Relaxed crystal structures

TiW2Mn (F-43m), relaxed in r2SCAN:
{"group": "F-43m", "cell": {"a": 6.208}, "sites": [["Ti", "4a", 0, 0, 0], ["W", "4b", 0.5, 0.5, 0.5], ["Mn", "4c", 0.25, 0.25, 0.25], ["W", "4d", 0.75, 0.75, 0.75]]}

TiW6Fe (R-3m), relaxed in r2SCAN:
{"group": "R-3m", "cell": {"a": 8.878, "c": 5.413}, "sites": [["Fe", "3a", 0, 0, 0], ["Ti", "3b", 0, 0, 0.5], ["W", "9d", 0.5, 0, 0.5], ["W", "9e", 0.5, 0, 0]]}

TiW3Mn4 (Im-3m), relaxed in r2SCAN:
{"group": "Im-3m", "cell": {"a": 5.944}, "sites": [["Ti", "2a", 0, 0, 0], ["W", "6b", 0, 0.5, 0.5], ["Mn", "8c", 0.25, 0.25, 0.25]]}

TiW3Fe4 (Im-3m), relaxed in r2SCAN:
{"group": "Im-3m", "cell": {"a": 6.011}, "sites": [["Ti", "2a", 0, 0, 0], ["W", "6b", 0, 0.5, 0.5], ["Fe", "8c", 0.25, 0.25, 0.25]]}

Ti2W5Fe6 (R-3m), relaxed in r2SCAN:
{"group": "R-3m", "cell": {"a": 4.825, "c": 26.596}, "sites": [["W", "3a", 0, 0, 0], ["Fe", "18h", 0.8358, 0.1642, 0.2554], ["W", "6c", 0, 0, 0.1662], ["Ti", "6c", 0, 0, 0.3501], ["W", "6c", 0, 0, 0.4543]]}

Ti2W5Fe6 (R-3m), relaxed in LDA:
{"group": "R-3m", "cell": {"a": 4.758, "c": 25.259}, "sites": [["W", "3a", 0, 0, 0], ["Fe", "18h", 0.8379, 0.1621, 0.2551], ["W", "6c", 0, 0, 0.1659], ["Ti", "6c", 0, 0, 0.3486], ["W", "6c", 0, 0, 0.4513]]}

TiW8Mn (R-3m), relaxed in r2SCAN:
{"group": "R-3m", "cell": {"a": 4.446, "c": 27.346}, "sites": [["Mn", "3a", 0, 0, 0], ["Ti", "3b", 0, 0, 0.5], ["W", "6c", 0, 0, 0.1007], ["W", "6c", 0, 0, 0.2012], ["W", "6c", 0, 0, 0.2999], ["W", "6c", 0, 0, 0.3974]]}

TiW4Mn5 (Cmmm), relaxed in r2SCAN:
{"group": "Cmmm", "cell": {"a": 3.149, "b": 4.43, "c": 22.177}, "sites": [["Mn", "2a", 0, 0, 0], ["Mn", "4l", 0, 0.5, 0.0981], ["Mn", "4k", 0, 0, 0.1979], ["W", "4l", 0, 0.5, 0.2965], ["W", "4k", 0, 0, 0.3972], ["Ti", "2c", 0.5, 0, 0.5]]}

TiW3Mn4 (P-4m2), relaxed in r2SCAN:
{"group": "P-4m2", "cell": {"a": 4.368, "c": 6.182}, "sites": [["Ti", "1a", 0, 0, 0], ["W", "1c", 0.5, 0.5, 0.5], ["W", "2g", 0, 0.5, 0.2549], ["Mn", "1d", 0, 0, 0.5], ["Mn", "1b", 0.5, 0.5, 0], ["Mn", "2g", 0, 0.5, 0.743]]}

TiW2Mn2 (R-3m), relaxed in r2SCAN:
{"group": "R-3m", "cell": {"a": 4.316, "c": 13.494}, "sites": [["Ti", "3a", 0, 0, 0], ["Mn", "6c", 0, 0, 0.2056], ["W", "6c", 0, 0, 0.4042]]}

TiV4W3 (P-4m2), relaxed in r2SCAN:
{"group": "P-4m2", "cell": {"a": 4.371, "c": 6.185}, "sites": [["Ti", "1a", 0, 0, 0], ["W", "1c", 0.5, 0.5, 0.5], ["W", "2g", 0, 0.5, 0.2551], ["V", "1d", 0, 0, 0.5], ["V", "1b", 0.5, 0.5, 0], ["V", "2g", 0, 0.5, 0.7491]]}

TiV4W3 (P-4m2), relaxed in LDA:
{"group": "P-4m2", "cell": {"a": 4.291, "c": 6.06}, "sites": [["Ti", "1a", 0, 0, 0], ["W", "1c", 0.5, 0.5, 0.5], ["W", "2g", 0, 0.5, 0.2515], ["V", "1d", 0, 0, 0.5], ["V", "1b", 0.5, 0.5, 0], ["V", "2g", 0, 0.5, 0.7487]]}
